Relaxed point defects in TiHfLi4O6 (C2)

Each is one defect in a periodic cell, named by the atoms that it adds and removes. Nearby atoms may have rearranged, and its site needn't be the most stable one. Unless it was free, the lattice is the bulk crystal's, which may come from another functional.

One O vacancy (Hf8Li32O47Ti8, net moment 2 μB), relaxed in r2SCAN+U:
95
Lattice="3.459 0 -9.6624 -10.4301 0 -0.021 15.6452 9.0419 0.0315" pbc="T T T"
Li -4.36 0.004 -9.653
Ti 3.479 1.489 -9.652
Ti 6.068 6.047 -9.653
Ti -1.7 1.511 -9.614
Ti 11.248 6.055 -9.623
Hf 8.664 7.586 -9.636
O -3.387 1.575 -8.56
O -0.884 2.872 -8.557
O -0.991 0.052 -8.518
O 1.88 1.64 -8.507
O 6.753 4.541 -8.498
O 1.597 4.586 -8.513
O 4.417 6.084 -8.548
O 9.631 6.064 -8.54
O 6.911 7.389 -8.539
O 12.141 7.393 -8.527
O 9.486 9.02 -8.428
Li -5.107 1.213 -7.255
Li 2.623 5.884 -7.271
Li -2.587 0.159 -7.221
Li 2.636 0.231 -7.216
Li 0.032 1.389 -7.238
Li 7.743 3.038 -7.222
Li 10.391 4.708 -7.234
Li 5.238 4.825 -7.212
Li 7.829 5.893 -7.233
Li 10.384 7.562 -7.235
Li 15.645 7.597 -7.226
Li 2.371 3.096 -7.138
O -4.229 0.042 -5.97
O 0.978 0.064 -5.956
O 3.592 4.576 -5.987
O -1.853 1.556 -5.929
O 3.345 1.574 -5.929
O 0.857 2.883 -5.923
O 6.083 2.851 -5.943
O 8.785 4.576 -5.943
O 5.973 6.097 -5.928
O 11.175 6.079 -5.907
O 8.69 7.396 -5.912
O 13.906 7.401 -5.91
Hf 4.342 3.018 -4.856
Li -0.877 0.005 -4.835
Ti -3.481 1.519 -4.815
Ti 1.732 1.531 -4.784
Hf -0.888 3.022 -4.833
Li 1.712 4.528 -4.795
Li 6.948 4.53 -4.801
Ti 9.547 6.047 -4.798
Ti 4.339 6.053 -4.815
Hf 6.946 7.546 -4.822
Hf 12.157 7.531 -4.811
Li 9.557 9.036 -4.803
O -7.947 0.058 -3.701
O -2.741 0.051 -3.697
O -5.126 1.563 -3.734
O 0.092 1.568 -3.711
O -2.639 2.881 -3.729
O 2.6 2.882 -3.718
O -0.128 4.577 -3.694
O 5.089 4.576 -3.699
O 2.703 6.074 -3.72
O 7.911 6.088 -3.701
O 5.197 7.392 -3.713
O 10.414 7.395 -3.694
Li -4.348 0.177 -2.411
Li 0.855 0.167 -2.4
Li -6.911 1.334 -2.441
Li -1.705 1.364 -2.403
Li 6.076 3.044 -2.404
Li 0.794 3.053 -2.373
Li 3.476 4.728 -2.433
Li 8.693 4.667 -2.375
Li 0.872 5.909 -2.426
Li 6.092 5.898 -2.391
Li 8.673 7.538 -2.383
Li 13.922 7.597 -2.37
O -0.889 2.972 -1.162
O 14.845 9.034 -1.162
O -5.954 0.059 -1.132
O -3.566 1.55 -1.091
O 1.666 1.561 -1.087
O 4.381 2.88 -1.115
O 1.825 4.558 -1.127
O 7.052 4.587 -1.11
O 4.231 6.054 -1.066
O 9.444 6.095 -1.092
O 6.949 7.399 -1.083
O 12.168 7.383 -1.083
Li -0.055 4.589 -0.185
Hf 2.694 3.011 -0.085
Hf -2.558 3.032 -0.03
Li 5.26 4.549 -0.003
Hf 10.415 7.53 0.018
Li 13.043 9.021 -0.03
